Relaxed structures from a DFT study of these cases:
- In in place of one Ti atom 1.3 Å below the Al-terminated γ-TiAl(110) surface; indices of the four-atom cell
- In in place of one Ti atom 4.2 Å below the Al-terminated γ-TiAl(110) surface; indices of the four-atom cell

They can include metastable forms, forms that only their symmetry keeps from distorting, and reference structures, such as a clean host or a free molecule. Many lattices were held, and may come from another functional. Learned potentials proposed many of the starting structures, and made any amorphous part.

A slab (30 Al, 1 In and 23 Ti atoms), relaxed in rev-vdW-DF2 with the first 18 atoms held:
54
Lattice="8.5959 0 0 -2.7507 7.9604 0 0 0 24.7" pbc="T T F"
Al 4.298 0 5.5
Al -0.459 1.327 5.5
Al 3.381 2.654 5.5
Al -1.375 3.98 5.5
Al 2.464 5.307 5.5
Al -2.292 6.634 5.5
Ti 1.92 0.663 6.904
Ti 5.759 1.99 6.904
Ti 1.003 3.317 6.904
Ti 4.842 4.644 6.904
Ti 0.086 5.97 6.904
Ti 3.925 7.297 6.904
Al 4.298 0 8.307
Al -0.459 1.327 8.307
Al 3.381 2.654 8.307
Al -1.375 3.98 8.307
Al 2.464 5.307 8.307
Al -2.292 6.634 8.307
Ti 1.92 0.662 9.716
Ti 5.77 1.992 9.737
Ti 1.003 3.317 9.746
Ti 4.831 4.642 9.737
Ti 0.086 5.972 9.716
Ti 3.925 7.297 9.718
Al 4.288 0.005 11.112
Al -0.444 1.335 11.119
Al 3.37 2.647 11.126
Al -1.365 3.988 11.126
Al 2.449 5.3 11.119
Al -2.283 6.631 11.112
Ti 1.903 0.662 12.499
Ti 5.805 2.002 12.502
Ti 4.796 4.634 12.502
Ti 0.102 5.974 12.499
Ti 3.925 7.298 12.46
Ti 1.003 3.318 12.62
Al 8.137 1.319 13.942
Al 3.377 2.654 13.936
Al -1.371 3.983 13.936
Al 2.464 5.317 13.941
Al -2.271 6.647 13.895
Al 1.524 7.95 13.895
Ti 3.925 7.299 15.242
Ti 5.65 1.957 15.265
Ti 4.951 4.68 15.265
Ti 1.92 0.694 15.361
Ti 0.085 5.943 15.361
In 1.003 3.319 16.026
Al 6.294 6.655 16.639
Al 1.557 7.943 16.64
Al 7.891 1.23 16.713
Al 3.622 2.757 16.739
Al 6.979 3.88 16.739
Al 2.71 5.407 16.713

A slab (30 Al, 1 In and 23 Ti atoms), relaxed in rev-vdW-DF2 with the first 18 atoms held:
54
Lattice="8.5959 0 0 -2.7507 7.9604 0 0 0 24.7" pbc="T T F"
Al 4.298 0 5.5
Al -0.459 1.327 5.5
Al 3.381 2.654 5.5
Al -1.375 3.98 5.5
Al 2.464 5.307 5.5
Al -2.292 6.634 5.5
Ti 1.92 0.663 6.904
Ti 5.759 1.99 6.904
Ti 1.003 3.317 6.904
Ti 4.842 4.644 6.904
Ti 0.086 5.97 6.904
Ti 3.925 7.297 6.904
Al 4.298 0 8.307
Al -0.459 1.327 8.307
Al 3.381 2.654 8.307
Al -1.375 3.98 8.307
Al 2.464 5.307 8.307
Al -2.292 6.634 8.307
Ti 1.959 0.667 9.734
Ti 0.964 3.313 9.734
Ti 4.853 4.659 9.719
Ti 0.086 5.971 9.711
Ti 3.914 7.282 9.719
Ti 5.759 1.99 9.767
Al -0.409 1.319 11.097
Al 3.332 2.661 11.097
Al -1.341 4.026 11.113
Al 2.468 5.314 11.126
Al 6.3 6.627 11.126
Al 1.512 7.916 11.113
Ti 1.839 0.641 12.528
Ti 1.083 3.34 12.527
Ti 4.828 4.615 12.531
Ti 0.086 5.97 12.538
Ti 3.939 7.327 12.531
In 5.759 1.991 12.555
Al -0.396 1.322 13.993
Al 3.318 2.659 13.992
Al -1.336 4.036 13.982
Al 2.465 5.314 13.969
Al 6.302 6.627 13.969
Al 1.508 7.905 13.982
Ti 1.966 0.666 15.398
Ti 5.759 1.99 15.361
Ti 0.956 3.315 15.398
Ti 4.844 4.667 15.41
Ti 0.085 5.97 15.446
Ti 3.923 7.275 15.41
Al 4.316 0.01 16.711
Al 8.125 1.317 16.7
Al 3.392 2.663 16.7
Al 7.202 3.97 16.711
Al 2.459 5.294 16.713
Al -2.289 6.648 16.714
